Relaxed structures from a DFT study of C on Si's site next to O on N's site in Si3N4 (P63/m)

They can include metastable forms and reference structures, such as a clean host or a free molecule. Learned potentials proposed many of the starting structures, and made any amorphous part.

A periodic cell (CN95OSi71, charge +1), relaxed in HSE06:
168
Lattice="0 -13.1593 0 11.3963 -6.5797 0 -3.7988 6.5797 11.6104" pbc="T T T"
N 8.617 -15.351 0.72
Si 5.393 -14.672 0.729
Si 10.015 -14.323 0.701
N 5.214 -12.943 0.737
N 1.382 -11.182 0.731
N 8.968 -11.191 0.717
Si -0.212 -10.495 0.725
Si 7.39 -10.477 0.735
N 0 -8.781 0.717
N 4.798 -8.759 0.729
Si 1.583 -8.097 0.72
Si 9.189 -8.095 0.733
N 1.405 -6.376 0.725
N 8.982 -6.377 0.727
Si 3.579 -3.906 0.732
N 1.027 -2.173 0.727
N 3.805 -2.192 0.73
Si 2.425 -1.148 0.729
N 7.585 -8.751 0.808
Si 6.178 -7.757 0.824
N 5.161 -4.64 0.758
N 10.375 -17.583 2.179
Si 7.806 -15.851 2.17
N 6.228 -15.135 2.177
N 9.99 -13.382 2.157
N 2.401 -13.345 2.179
Si 5.192 -11.994 2.186
Si 9.814 -11.66 2.163
Si 2.215 -11.624 2.184
N 6.581 -10.952 2.191
N 3.817 -10.933 2.219
Si 4 -9.228 2.161
N 2.427 -8.534 2.183
N 10.043 -8.541 2.172
Si 1.373 -5.427 2.176
Si 8.978 -5.447 2.184
Si 5.977 -5.036 2.224
N -0.001 -4.388 2.175
N 2.765 -4.395 2.181
N 7.582 -4.423 2.183
Si 0.225 -2.674 2.177
N 5.967 -6.84 2.411
N 8.615 -15.363 3.624
Si 5.394 -14.676 3.629
Si 10.006 -14.323 3.618
N 5.224 -12.948 3.628
N 8.982 -11.261 3.622
N 1.378 -11.18 3.635
Si -0.215 -10.495 3.629
Si 7.436 -10.514 3.625
O 7.775 -8.911 3.629
N -0.008 -8.781 3.622
N 4.848 -8.558 3.628
Si 1.571 -8.095 3.627
Si 9.217 -8.126 3.628
C 5.608 -7.421 3.628
N 1.403 -6.375 3.629
N 8.974 -6.413 3.627
N 5.143 -4.531 3.628
Si 3.546 -3.863 3.63
N 1.029 -2.169 3.633
N 3.792 -2.162 3.633
Si 2.417 -1.126 3.638
N 5.966 -6.841 4.846
N 3.817 -10.933 5.042
Si 5.977 -5.036 5.032
Si 5.192 -11.994 5.071
Si 2.216 -11.625 5.086
N 6.58 -10.952 5.06
Si 4 -9.228 5.094
N 2.427 -8.534 5.071
N -1.406 -6.802 5.077
Si 1.374 -5.427 5.082
Si 8.977 -5.447 5.07
Si -1.582 -5.08 5.08
N 0 -4.387 5.083
N 2.765 -4.393 5.079
N 7.581 -4.423 5.068
Si 0.225 -2.673 5.087
Si 7.805 -2.693 5.08
N -1.353 -1.961 5.086
N 6.227 -1.976 5.08
N 2.402 -0.187 5.099
N -1.021 2.154 5.078
N 7.584 -8.75 6.449
Si 6.178 -7.757 6.432
N 8.616 -15.354 6.528
N 5.213 -12.943 6.52
N 1.382 -11.186 6.541
N 8.969 -11.186 6.524
Si -0.212 -10.498 6.532
Si 7.389 -10.477 6.516
N 0 -8.783 6.524
N 4.799 -8.761 6.526
Si 1.583 -8.097 6.534
Si 9.189 -8.096 6.523
Si -1.382 -7.745 6.529
N 1.408 -6.375 6.533
N 8.979 -6.378 6.526
N 5.16 -4.64 6.499
Si 3.579 -3.904 6.528
N 1.028 -2.168 6.54
N 3.806 -2.191 6.54
Si 5.394 -1.512 6.529
Si 2.427 -1.146 6.554
N 6.18 -6.795 7.894
Si 5.181 -12.001 7.978
N 3.797 -10.968 7.975
N 6.579 -10.972 7.968
Si 3.997 -9.257 7.987
N 2.421 -8.548 7.982
N -1.411 -6.788 7.976
Si 1.378 -5.424 7.985
Si -1.592 -5.062 7.98
Si 6.003 -5.069 7.955
N -0.001 -4.383 7.987
N 2.779 -4.401 7.982
N 7.589 -4.389 7.974
Si 0.213 -2.667 7.985
Si 7.805 -2.675 7.985
N -1.379 -1.968 7.976
N 6.222 -1.966 7.983
N 2.398 -0.207 8.019
Si -2.427 1.153 7.98
Si 2.207 1.514 8
N -1.017 2.161 7.983
Si 7.386 -10.488 9.427
N -0.002 -8.776 9.432
N 4.815 -8.75 9.421
N 7.594 -8.772 9.403
Si 1.586 -8.096 9.436
Si -1.382 -7.735 9.432
Si 6.217 -7.731 9.384
N 1.411 -6.371 9.439
N -2.427 -4.612 9.433
N 5.168 -4.625 9.412
Si 3.589 -3.907 9.434
N 1.014 -2.164 9.444
Si -2.213 -1.517 9.427
Si 5.39 -1.515 9.437
N -2.402 0.205 9.431
N 5.206 0.209 9.43
Si -0.212 2.667 9.438
N -2.785 4.405 9.435
N 3.8 -2.191 9.465
Si 2.422 -1.152 9.484
N 1.372 1.956 9.456
Si 5.173 -12.004 10.884
N 3.793 -10.966 10.885
N 6.58 -10.992 10.882
Si 4.008 -9.251 10.877
N 2.425 -8.545 10.886
N -1.405 -6.785 10.884
N 6.186 -6.791 10.852
Si 1.384 -5.421 10.89
Si -1.592 -5.063 10.885
Si 6.004 -5.065 10.869
N -0.001 -4.387 10.896
N 2.781 -4.39 10.893
N 7.593 -4.386 10.883
Si 0.199 -2.676 10.877
Si 7.808 -2.672 10.889
N -1.379 -1.968 10.881
N 6.218 -1.97 10.892
Si -2.425 1.154 10.884
Si 2.206 1.512 10.912
N -1.02 2.171 10.89
N 2.386 -0.214 10.974

A periodic cell (CN95OSi71, net moment 1 μB), relaxed in HSE06:
168
Lattice="0 -13.1593 0 11.3963 -6.5797 0 -3.7988 6.5797 11.6104" pbc="T T T"
N 8.623 -15.315 0.727
Si 5.379 -14.696 0.721
Si 10.027 -14.291 0.734
N 5.201 -12.972 0.707
N 1.367 -11.193 0.726
N 8.948 -11.198 0.719
Si -0.204 -10.461 0.728
Si 7.372 -10.485 0.716
N 4.827 -8.767 0.724
N 7.595 -8.771 0.721
N 0.021 -8.738 0.73
Si 9.179 -8.079 0.728
Si 6.217 -7.732 0.724
N 9.003 -6.356 0.729
N 5.178 -4.617 0.729
Si 3.584 -3.937 0.743
N 1.006 -2.188 0.741
Si 2.409 -1.168 0.735
Si 1.63 -8.093 0.762
N 3.784 -2.222 0.76
N 1.606 -6.339 0.91
N 10.381 -17.535 2.183
Si 7.816 -15.823 2.177
N 6.224 -15.135 2.171
N 2.38 -13.37 2.178
N 10.004 -13.328 2.178
Si 5.18 -12.03 2.167
Si 2.203 -11.643 2.178
Si 9.782 -11.615 2.176
N 3.805 -10.994 2.173
N 6.569 -10.989 2.171
Si 4.034 -9.287 2.176
N 2.44 -8.634 2.178
N 10.013 -8.477 2.184
N 6.194 -6.784 2.176
C 2.121 -5.824 2.178
Si 8.987 -5.412 2.188
Si 6.019 -5.061 2.178
N 2.747 -4.535 2.178
N 7.605 -4.377 2.183
O -0.183 -4.245 2.176
Si 0.17 -2.651 2.18
N 1.606 -6.339 3.445
N 8.623 -15.316 3.627
Si 5.38 -14.697 3.62
Si 10.027 -14.291 3.622
N 5.202 -12.972 3.625
N 1.367 -11.193 3.631
N 8.949 -11.197 3.633
Si -0.205 -10.462 3.638
Si 7.373 -10.484 3.626
N 4.827 -8.766 3.627
N 7.595 -8.77 3.63
N 0.02 -8.738 3.631
Si 1.629 -8.093 3.594
Si 9.179 -8.077 3.64
Si 6.217 -7.731 3.628
N 9.002 -6.355 3.649
N 5.178 -4.617 3.628
Si 3.584 -3.938 3.613
N 1.006 -2.189 3.619
N 3.783 -2.222 3.592
Si 2.408 -1.168 3.621
Si 1.404 -5.417 4.953
N 0.002 -4.397 5.014
Si 5.174 -12.015 5.075
Si 2.203 -11.647 5.078
N 3.795 -10.974 5.078
N 6.57 -10.986 5.079
Si 4.013 -9.259 5.076
N 2.429 -8.553 5.064
N -1.395 -6.78 5.081
N 6.191 -6.783 5.08
Si 8.979 -5.414 5.107
Si -1.591 -5.06 5.073
Si 6.013 -5.058 5.082
N 2.788 -4.396 5.065
N 7.599 -4.377 5.092
Si 0.204 -2.68 5.072
Si 7.811 -2.663 5.079
N -1.376 -1.963 5.089
N 6.219 -1.974 5.075
N 2.387 -0.216 5.072
N -1.018 2.191 5.089
N 1.408 -6.366 6.444
N 8.614 -15.326 6.535
N 5.206 -12.956 6.532
N 1.369 -11.198 6.533
N 8.971 -11.19 6.526
Si -0.212 -10.487 6.545
Si 7.385 -10.486 6.527
N 0.003 -8.773 6.537
N 4.819 -8.754 6.527
N 7.599 -8.772 6.533
Si 1.591 -8.091 6.505
Si 9.188 -8.091 6.546
Si -1.375 -7.732 6.532
Si 6.22 -7.733 6.531
N 5.174 -4.61 6.531
Si 3.589 -3.909 6.52
N 1.014 -2.182 6.525
N 3.798 -2.194 6.521
Si 5.388 -1.521 6.53
Si 2.415 -1.159 6.527
N 9.007 -6.366 6.566
Si 1.376 -5.431 7.925
Si 5.178 -12.005 7.983
N 3.798 -10.964 7.984
N 6.58 -10.985 7.982
Si 4.008 -9.247 7.978
N 2.425 -8.538 7.964
N -1.408 -6.787 7.986
N 6.194 -6.783 7.983
Si -1.593 -5.064 7.98
Si 6.007 -5.06 7.985
N -0.004 -4.388 7.956
N 2.781 -4.414 7.965
N 7.597 -4.387 8.009
Si 0.207 -2.673 7.981
Si 7.808 -2.672 7.989
N -1.372 -1.956 8
N 6.224 -1.968 7.983
N 2.388 -0.208 7.979
Si -2.42 1.151 8.04
Si 2.208 1.517 7.983
N -1.019 2.172 8.001
Si 7.389 -10.483 9.432
N 0 -8.773 9.442
N 7.602 -8.77 9.435
N 4.815 -8.742 9.431
Si 1.589 -8.096 9.418
Si -1.382 -7.737 9.439
Si 6.224 -7.73 9.435
N 1.403 -6.373 9.395
N -2.428 -4.618 9.433
N 5.172 -4.611 9.436
Si 3.582 -3.913 9.424
N 1.019 -2.181 9.432
N 3.797 -2.197 9.427
Si 5.388 -1.518 9.436
Si 2.418 -1.156 9.431
N 5.209 0.209 9.439
N 1.374 1.968 9.436
Si -0.209 2.673 9.447
N -2.784 4.4 9.445
Si -2.205 -1.509 9.46
N -2.387 0.215 9.52
Si 5.182 -11.993 10.888
N 3.801 -10.956 10.886
N 6.58 -10.966 10.889
Si 4.012 -9.241 10.885
N 2.42 -8.55 10.876
N -1.412 -6.795 10.895
N 6.204 -6.779 10.886
Si 1.373 -5.437 10.861
Si -1.596 -5.068 10.887
Si 6.006 -5.059 10.89
N -0.005 -4.395 10.876
N 2.771 -4.41 10.873
N 7.6 -4.397 10.949
Si 0.214 -2.681 10.885
Si 7.803 -2.68 10.898
N -1.369 -1.973 10.901
N 6.221 -1.967 10.89
N 2.391 -0.205 10.882
Si 2.214 1.521 10.885
N -1.012 2.185 10.902
Si -2.394 1.163 11.012

A periodic cell (CN95OSi71, charge -1), relaxed in HSE06:
168
Lattice="0 -13.1593 0 11.3963 -6.5797 0 -3.7988 6.5797 11.6104" pbc="T T T"
N 8.615 -15.332 0.729
Si 5.396 -14.69 0.712
Si 10.025 -14.321 0.727
N 5.249 -12.971 0.702
N 8.97 -11.19 0.733
Si 7.382 -10.487 0.733
N 0.002 -8.778 0.744
N 4.805 -8.772 0.727
N 7.59 -8.772 0.732
Si 1.592 -8.11 0.726
Si 9.182 -8.1 0.73
Si 6.195 -7.745 0.73
N 1.402 -6.378 0.729
N 9.013 -6.376 0.75
N 5.179 -4.617 0.728
Si 3.592 -3.912 0.722
N 1.027 -2.18 0.718
N 3.811 -2.208 0.713
Si 2.437 -1.146 0.693
N 1.443 -11.147 0.835
Si -0.137 -10.513 0.823
C 2.616 -11.878 1.413
N 2.397 -13.236 2.067
Si 5.146 -12.019 2.149
N 3.694 -11.071 2.073
Si 3.944 -9.351 2.143
Si 7.806 -15.832 2.177
N 6.222 -15.131 2.176
N 9.984 -13.358 2.176
Si 9.805 -11.632 2.186
N 6.552 -10.986 2.182
N 10.012 -8.554 2.18
N 2.419 -8.542 2.179
N 6.167 -6.787 2.18
Si 1.376 -5.421 2.173
Si 8.983 -5.429 2.203
Si 6.001 -5.059 2.184
N -0.001 -4.375 2.183
N 2.774 -4.395 2.171
N 7.598 -4.39 2.186
Si 0.214 -2.656 2.167
N 10.394 -17.584 2.25
N 8.612 -15.33 3.629
Si 5.374 -14.663 3.617
Si 10.011 -14.3 3.628
N 5.204 -12.941 3.624
N 8.961 -11.187 3.638
Si 7.368 -10.496 3.638
N -0.008 -8.76 3.641
N 4.801 -8.823 3.59
N 7.579 -8.78 3.63
Si 1.588 -8.092 3.621
Si 9.172 -8.106 3.631
Si 6.182 -7.76 3.611
N 1.406 -6.367 3.626
N 8.985 -6.383 3.649
N 5.15 -4.582 3.624
Si 3.564 -3.852 3.615
N 1.022 -2.108 3.598
N 3.763 -2.129 3.592
Si 2.402 -1.013 3.552
Si -0.238 -10.466 3.7
O 1.269 -11.082 3.875
Si 5.165 -12 5.08
Si 2.186 -11.602 5.109
N 3.778 -10.961 5.068
N 6.576 -10.991 5.102
Si 4.002 -9.254 5.063
N 2.426 -8.538 5.073
N -1.41 -6.77 5.077
N 6.148 -6.797 5.062
Si 1.378 -5.412 5.072
Si 8.948 -5.431 5.097
Si 5.977 -5.065 5.07
Si -1.588 -5.042 5.097
N 0.005 -4.363 5.061
N 2.771 -4.376 5.07
N 7.569 -4.391 5.077
Si 7.795 -2.675 5.074
Si 0.225 -2.643 5.053
N -1.376 -1.969 5.076
N 6.212 -1.962 5.07
N 2.364 -0.156 5.062
N -1.066 2.186 5.128
N 8.607 -15.333 6.521
N 5.206 -12.943 6.539
N -0.004 -8.771 6.526
N 4.817 -8.763 6.518
N 7.595 -8.779 6.53
Si 1.59 -8.095 6.525
Si 9.187 -8.109 6.534
Si -1.384 -7.727 6.521
Si 6.215 -7.742 6.521
N 1.419 -6.368 6.52
N 8.986 -6.386 6.54
N 5.156 -4.616 6.529
Si 3.58 -3.89 6.524
N 1.02 -2.151 6.513
N 3.795 -2.175 6.509
Si 5.386 -1.506 6.526
Si 2.417 -1.128 6.505
N 1.372 -11.177 6.577
N 8.984 -11.187 6.559
Si -0.219 -10.486 6.559
Si 7.396 -10.498 6.56
Si 5.203 -11.999 8.003
N 3.816 -10.966 7.99
N 6.615 -11 8.027
Si 4.018 -9.253 7.978
N 2.433 -8.552 7.97
N -1.402 -6.792 7.969
N 6.189 -6.798 7.977
Si 1.387 -5.423 7.977
Si -1.582 -5.06 8.042
Si 6.002 -5.074 7.976
N 0.015 -4.385 7.957
N 2.784 -4.392 7.978
N 7.59 -4.398 7.967
Si 0.221 -2.672 7.969
Si 7.8 -2.684 7.969
N -1.365 -1.967 7.979
N 6.221 -1.967 7.976
N 2.411 -0.198 7.973
Si -2.427 1.142 7.99
Si 2.224 1.522 8.001
N -1.022 2.158 8.001
N 0.009 -8.793 9.409
N 4.825 -8.757 9.43
N 7.612 -8.794 9.446
Si 1.596 -8.108 9.424
Si -1.385 -7.762 9.4
Si 6.237 -7.752 9.433
N 1.441 -6.384 9.419
N 5.18 -4.616 9.429
Si 3.602 -3.901 9.429
N 3.811 -2.187 9.427
N 1.027 -2.149 9.412
Si -2.2 -1.534 9.439
Si 5.399 -1.513 9.437
Si 2.43 -1.147 9.425
N -2.402 0.194 9.437
Si -0.201 2.657 9.443
N -2.786 4.374 9.413
Si 7.467 -10.532 9.497
N -2.356 -4.637 9.515
N 5.229 0.21 9.454
N 1.388 1.96 9.452
N -1.411 -6.856 10.829
N 0.079 -4.368 10.807
Si 5.223 -11.999 10.914
N 3.825 -10.975 10.894
Si 4.022 -9.259 10.883
N 2.433 -8.57 10.872
N 6.192 -6.793 10.883
Si 1.416 -5.425 10.87
Si 6.006 -5.068 10.888
N 2.819 -4.412 10.879
N 7.596 -4.393 10.885
Si 0.226 -2.673 10.863
Si 7.814 -2.677 10.881
N -1.353 -1.951 10.885
N 6.227 -1.972 10.889
N 2.396 -0.212 10.889
Si -2.422 1.144 10.887
Si 2.23 1.512 10.897
N -1.015 2.157 10.887
N 6.64 -11.008 10.957
Si -1.452 -5.142 11.098

A periodic cell (CN95OSi71, charge +1), relaxed in DD-r2SCAN (24.8% exact exchange):
168
Lattice="0 -13.1054 0 11.3496 -6.5527 0 -3.7832 6.5527 11.5686" pbc="T T T"
N 8.579 -15.289 0.718
Si 5.369 -14.61 0.726
Si 9.972 -14.266 0.699
N 5.191 -12.888 0.734
N 1.377 -11.138 0.728
N 8.933 -11.146 0.715
Si -0.209 -10.453 0.722
Si 7.362 -10.435 0.732
N -0.001 -8.745 0.715
N 4.777 -8.725 0.726
Si 1.576 -8.062 0.718
Si 9.15 -8.06 0.731
N 1.398 -6.348 0.723
N 8.945 -6.348 0.725
Si 3.566 -3.891 0.729
N 1.02 -2.165 0.724
N 3.789 -2.184 0.727
Si 2.413 -1.146 0.726
N 7.554 -8.716 0.805
Si 6.152 -7.729 0.82
N 5.142 -4.622 0.755
N 9.949 -13.329 2.149
N 10.333 -17.51 2.171
Si 7.771 -15.785 2.162
N 6.199 -15.072 2.169
N 2.391 -13.294 2.171
Si 5.171 -11.943 2.177
Si 2.206 -11.579 2.176
Si 9.774 -11.614 2.156
N 3.801 -10.888 2.21
N 6.554 -10.906 2.183
Si 3.982 -9.191 2.153
N 2.416 -8.498 2.175
N 9.998 -8.506 2.165
Si 1.368 -5.403 2.169
Si 8.941 -5.423 2.175
Si 5.953 -5.018 2.216
N -0.002 -4.37 2.168
N 2.755 -4.376 2.173
N 7.55 -4.404 2.174
Si 0.22 -2.663 2.17
N 5.946 -6.815 2.401
N 8.577 -15.301 3.611
Si 5.37 -14.614 3.615
Si 9.964 -14.266 3.605
N 5.201 -12.893 3.615
N 8.945 -11.213 3.609
N 1.374 -11.136 3.621
Si -0.212 -10.453 3.616
Si 7.405 -10.47 3.612
O 7.742 -8.874 3.616
N -0.007 -8.745 3.609
N 4.829 -8.529 3.614
Si 1.564 -8.059 3.614
Si 9.175 -8.089 3.615
C 5.588 -7.395 3.615
N 8.935 -6.384 3.614
N 1.397 -6.346 3.616
N 5.124 -4.515 3.615
Si 3.534 -3.849 3.617
N 1.021 -2.161 3.619
N 3.776 -2.154 3.62
Si 2.404 -1.124 3.625
N 5.945 -6.815 4.83
N 3.8 -10.889 5.024
N 6.554 -10.907 5.042
Si 5.953 -5.018 5.014
N 7.549 -4.404 5.05
Si 5.171 -11.943 5.053
Si 2.207 -11.58 5.067
Si 3.982 -9.191 5.076
N 2.416 -8.498 5.053
N -1.401 -6.776 5.059
Si 1.369 -5.403 5.063
Si 8.94 -5.423 5.052
Si -1.576 -5.061 5.061
N -0.001 -4.369 5.065
N 2.755 -4.374 5.061
Si 0.221 -2.662 5.068
Si 7.77 -2.681 5.061
N -1.351 -1.952 5.066
N 6.199 -1.967 5.062
N 2.392 -0.189 5.08
N -1.016 2.146 5.059
N 7.553 -8.716 6.426
Si 6.152 -7.729 6.41
N 8.578 -15.292 6.504
N 5.191 -12.888 6.497
N 1.378 -11.142 6.517
N 8.934 -11.142 6.501
Si -0.209 -10.455 6.509
Si 7.361 -10.435 6.493
N -0.001 -8.747 6.5
N 4.778 -8.727 6.503
Si 1.575 -8.062 6.51
Si 9.15 -8.06 6.499
Si -1.379 -7.716 6.505
N 1.401 -6.347 6.51
N 8.942 -6.35 6.502
N 5.141 -4.622 6.475
Si 3.567 -3.889 6.504
N 1.02 -2.16 6.516
N 3.789 -2.182 6.516
Si 5.37 -1.504 6.506
Si 2.415 -1.143 6.53
Si 5.161 -11.95 7.949
N 3.781 -10.923 7.947
N 6.553 -10.926 7.94
N -1.406 -6.763 7.948
N 6.155 -6.77 7.866
Si 5.979 -5.051 7.927
N 7.557 -4.371 7.945
N -1.376 -1.96 7.947
Si 3.978 -9.219 7.958
N 2.408 -8.512 7.953
Si 1.373 -5.399 7.957
Si -1.585 -5.044 7.951
N -0.002 -4.365 7.958
N 2.769 -4.382 7.954
Si 0.208 -2.656 7.956
Si 7.77 -2.664 7.956
N 6.194 -1.957 7.954
N 2.388 -0.209 7.99
Si -2.416 1.15 7.951
Si 2.199 1.506 7.971
N -1.011 2.154 7.954
Si 7.358 -10.445 9.393
N -0.003 -8.741 9.397
N 4.792 -8.716 9.387
N 7.563 -8.736 9.37
Si 1.578 -8.061 9.402
Si -1.379 -7.705 9.398
Si 6.189 -7.702 9.351
N 1.404 -6.343 9.405
N -2.416 -4.595 9.399
N 5.148 -4.607 9.378
Si 3.576 -3.891 9.4
N 1.008 -2.157 9.41
N 3.784 -2.183 9.43
Si -2.205 -1.508 9.393
Si 5.366 -1.507 9.403
Si 2.409 -1.149 9.449
N -2.392 0.206 9.397
N 5.184 0.21 9.396
N 1.368 1.947 9.421
Si -0.209 2.655 9.404
N -2.776 4.386 9.401
Si 5.153 -11.953 10.844
N 3.777 -10.922 10.846
N 6.555 -10.945 10.843
Si 3.988 -9.213 10.838
N 2.413 -8.51 10.847
N -1.4 -6.759 10.845
N 6.16 -6.766 10.814
Si -1.585 -5.045 10.846
Si 5.98 -5.047 10.83
N 7.561 -4.368 10.844
Si 0.195 -2.665 10.838
Si 7.773 -2.66 10.85
N -1.376 -1.959 10.842
Si -2.414 1.151 10.845
Si 1.379 -5.397 10.85
N -0.002 -4.369 10.857
N 2.77 -4.371 10.854
N 6.19 -1.961 10.853
N 2.377 -0.216 10.934
Si 2.198 1.503 10.872
N -1.014 2.163 10.851

A periodic cell (CN95OSi71, net moment 1 μB), relaxed in DD-r2SCAN (24.8% exact exchange):
168
Lattice="0 -13.1054 0 11.3496 -6.5527 0 -3.7832 6.5527 11.5686" pbc="T T T"
N 8.586 -15.254 0.725
Si 5.357 -14.632 0.719
Si 9.985 -14.235 0.731
N 5.18 -12.915 0.705
N 8.916 -11.153 0.718
N 1.365 -11.148 0.724
Si -0.201 -10.42 0.726
Si 7.346 -10.443 0.715
N 0.02 -8.704 0.728
N 4.805 -8.732 0.722
N 7.564 -8.735 0.72
Si 9.141 -8.045 0.726
Si 6.19 -7.703 0.722
N 8.966 -6.329 0.727
N 5.158 -4.6 0.727
Si 3.572 -3.919 0.739
N 1.002 -2.181 0.738
Si 2.398 -1.164 0.733
Si 1.621 -8.058 0.759
N 3.769 -2.211 0.756
N 1.593 -6.311 0.902
N 10.34 -17.463 2.176
Si 7.781 -15.758 2.169
N 6.196 -15.072 2.164
N 2.37 -13.317 2.171
N 9.965 -13.277 2.171
Si 5.161 -11.978 2.159
Si 2.196 -11.598 2.171
Si 9.746 -11.571 2.169
N 3.79 -10.948 2.166
N 6.545 -10.943 2.164
Si 4.014 -9.247 2.168
N 2.427 -8.596 2.17
N 9.971 -8.446 2.176
N 6.17 -6.759 2.169
C 2.122 -5.803 2.17
Si 8.951 -5.389 2.181
Si 5.994 -5.043 2.171
N 2.737 -4.507 2.171
N 7.573 -4.36 2.175
O -0.18 -4.229 2.169
Si 0.171 -2.642 2.173
N 1.592 -6.312 3.438
N 8.586 -15.255 3.615
Si 5.358 -14.634 3.608
Si 9.985 -14.235 3.61
N 5.181 -12.916 3.613
N 8.917 -11.152 3.619
N 1.364 -11.148 3.618
Si -0.202 -10.421 3.625
Si 7.348 -10.442 3.614
N 0.02 -8.704 3.618
N 4.805 -8.73 3.614
N 7.565 -8.734 3.617
Si 1.62 -8.059 3.582
Si 9.142 -8.043 3.627
Si 6.191 -7.702 3.616
N 8.966 -6.328 3.636
N 5.158 -4.6 3.615
Si 3.572 -3.92 3.602
N 1.001 -2.181 3.607
N 3.769 -2.211 3.581
Si 2.398 -1.164 3.609
Si 1.4 -5.391 4.937
N 2.417 -8.518 5.047
N 0.003 -4.378 4.997
N 2.778 -4.376 5.048
Si 5.155 -11.963 5.058
Si 2.196 -11.602 5.061
N 3.78 -10.929 5.06
N 6.546 -10.94 5.061
Si 3.994 -9.22 5.058
N -1.389 -6.755 5.063
N 6.166 -6.758 5.063
Si 8.944 -5.391 5.088
Si -1.583 -5.042 5.055
Si 5.988 -5.041 5.064
N 7.568 -4.36 5.074
Si 0.201 -2.668 5.054
Si 7.777 -2.652 5.062
N -1.372 -1.954 5.071
N 6.192 -1.965 5.058
N 2.378 -0.217 5.054
N -1.012 2.182 5.071
N 1.402 -6.338 6.422
N 8.577 -15.265 6.512
N 5.185 -12.901 6.509
N 1.366 -11.153 6.51
N 8.937 -11.145 6.503
Si -0.208 -10.444 6.522
Si 7.358 -10.444 6.504
N 0.003 -8.737 6.514
N 4.798 -8.72 6.504
N 7.568 -8.736 6.51
Si 1.584 -8.055 6.483
Si 9.15 -8.056 6.523
Si -1.371 -7.703 6.509
Si 6.193 -7.703 6.508
N 8.97 -6.338 6.542
N 5.155 -4.592 6.508
Si 3.577 -3.893 6.497
N 1.009 -2.174 6.502
N 3.783 -2.185 6.499
Si 5.366 -1.512 6.507
Si 2.404 -1.156 6.504
N 2.414 -8.502 7.936
Si 1.372 -5.407 7.898
N -0.003 -4.37 7.928
N 2.772 -4.394 7.937
Si 5.159 -11.953 7.955
N 3.782 -10.919 7.956
N 6.556 -10.938 7.953
Si 3.99 -9.209 7.95
N -1.402 -6.762 7.958
N 6.169 -6.758 7.955
Si -1.585 -5.045 7.951
Si 5.984 -5.042 7.957
N 7.567 -4.369 7.98
Si 0.204 -2.661 7.953
Si 7.774 -2.661 7.961
N 6.197 -1.959 7.955
N -1.368 -1.947 7.972
N 2.379 -0.21 7.951
Si -2.408 1.148 8.011
Si 2.2 1.508 7.955
N -1.012 2.164 7.973
Si 7.361 -10.44 9.399
N 0 -8.736 9.408
N 4.794 -8.708 9.398
N 7.571 -8.734 9.402
Si 1.582 -8.06 9.385
Si -1.378 -7.708 9.405
Si 6.197 -7.701 9.402
N 1.397 -6.345 9.363
N -2.415 -4.599 9.399
N 5.153 -4.593 9.403
Si 3.571 -3.897 9.391
N 1.013 -2.173 9.399
N 3.782 -2.188 9.394
Si -2.197 -1.501 9.426
Si 5.365 -1.509 9.402
Si 2.407 -1.154 9.398
N 5.187 0.21 9.405
N 1.371 1.959 9.403
Si -0.206 2.662 9.413
N -2.774 4.38 9.411
N -2.378 0.217 9.486
Si 5.162 -11.942 10.849
N 3.785 -10.911 10.848
N 6.556 -10.921 10.85
Si 3.993 -9.203 10.846
N 2.408 -8.514 10.837
N 6.179 -6.754 10.848
Si 1.37 -5.412 10.823
Si -1.588 -5.049 10.849
N -0.004 -4.377 10.837
N 2.762 -4.391 10.835
Si 0.21 -2.669 10.847
N 2.382 -0.206 10.844
Si 2.205 1.512 10.847
N -1.405 -6.769 10.855
Si 5.983 -5.041 10.852
N 7.57 -4.378 10.91
Si 7.769 -2.668 10.859
N -1.365 -1.964 10.862
N 6.194 -1.958 10.852
N -1.005 2.178 10.862
Si -2.383 1.162 10.972
